Relaxed surfaces of CdGa2Se4 (I-4)

Miller indices refer to the conventional cell with roughly a = 5.7 Å, c = 10.6 Å. A slab's termination, or an adsorbate's site, needn't be the most stable one. Unless it was free, the lattice is the bulk crystal's, which may come from another functional.

A (102) slab (6 Cd, 12 Ga and 24 Se atoms), relaxed in r2SCAN+rVV10 with the first 14 atoms held:
42
Lattice="5.6952 0 0 0 15.6096 0 0 0 24.4818" pbc="T T F"
Se 1.581 3.185 11.084
Se 1.267 10.937 11.134
Ga 2.848 5.22 11.226
Ga 2.848 9.122 11.226
Cd 2.848 13.025 11.226
Se 1.388 15.2 11.236
Se 1.46 7.167 11.451
Se 4.428 8.912 13.031
Se 4.114 1.055 13.081
Cd 0 3.142 13.173
Se 4.235 5.318 13.183
Ga 0 10.947 13.173
Ga 0 14.849 13.173
Se 4.308 12.894 13.398
Se 1.704 11.307 6.665
Se 1.467 7.412 6.939
Se 0.958 3.561 7.027
Se 1.384 15.078 7.229
Ga 2.464 9.307 7.654
Ga 2.63 13.127 7.707
Cd 2.622 1.858 7.761
Cd 0.105 7.228 9.12
Se 4.51 12.99 9.119
Ga 0.06 3.465 9.182
Se 4.089 5.219 9.163
Ga 0.007 15.114 9.248
Se 4.199 9.48 9.275
Se 4.364 1.435 9.571
Se 1.36 6.794 14.941
Se 1.556 14.665 14.989
Se 1.444 11.11 15.143
Ga 2.933 1.09 15.242
Ga 2.884 4.835 15.151
Cd 2.867 8.905 15.168
Se 1.41 2.994 15.387
Ga 5.376 6.756 16.537
Ga 5.491 10.872 16.819
Cd 5.336 14.638 16.792
Se 4.204 4.89 17.142
Se 4.006 1.112 17.289
Se 4.43 8.785 17.366
Se 4.58 12.504 18.044

A (102) slab (9 Cd, 18 Ga and 36 Se atoms), relaxed in r2SCAN+rVV10 with the first 21 atoms held:
63
Lattice="5.6952 0 0 0 15.6096 0 0 0 30.3231" pbc="T T F"
Se 4.428 8.912 13.031
Se 4.114 1.055 13.081
Cd 0 3.142 13.173
Se 4.235 5.318 13.183
Ga 0 10.947 13.173
Ga 0 14.849 13.173
Se 4.308 12.894 13.398
Se 1.267 6.782 15.028
Se 1.581 14.639 14.978
Ga 2.848 1.064 15.12
Ga 2.848 4.967 15.12
Cd 2.848 8.869 15.12
Se 1.388 11.045 15.13
Se 1.46 3.011 15.345
Se 4.428 4.757 16.925
Se 4.114 12.509 16.975
Se 4.235 1.162 17.077
Ga 0 6.791 17.067
Ga 0 10.694 17.067
Cd 0 14.596 17.067
Se 4.308 8.738 17.292
Se 1.68 11.294 6.638
Se 1.48 7.407 6.865
Se 0.943 3.537 6.977
Se 1.364 15.069 7.204
Ga 2.462 9.296 7.618
Ga 2.6 13.11 7.687
Cd 2.594 1.84 7.758
Cd 0.089 7.232 9.024
Ga 0.03 3.472 9.124
Se 4.066 5.224 9.099
Se 4.492 12.975 9.082
Se 4.191 9.47 9.241
Ga 5.665 15.101 9.208
Se 4.35 1.435 9.56
Se 1.541 3.23 11.028
Se 1.277 10.922 11.115
Ga 2.864 5.24 11.177
Ga 2.855 9.075 11.208
Cd 2.878 13 11.224
Se 1.367 15.152 11.186
Se 1.422 7.162 11.365
Se 1.575 10.516 18.919
Se 1.212 2.62 19.002
Ga 2.858 12.558 19.013
Ga 2.862 0.872 19.065
Cd 2.87 4.656 19.062
Se 1.35 6.837 19.072
Se 1.463 14.478 19.278
Se 4.188 8.364 20.795
Se 4.391 0.638 20.893
Ga 5.693 6.4 21.042
Cd 5.686 10.484 21.035
Se 4.282 12.692 21.012
Ga 0.066 2.665 21.181
Se 4.224 4.558 21.301
Ga 2.5 8.338 22.385
Cd 2.475 0.597 22.697
Ga 2.624 12.45 22.673
Se 1.34 6.471 23.014
Se 1.157 2.687 23.213
Se 1.564 10.361 23.226
Se 1.703 14.064 23.915
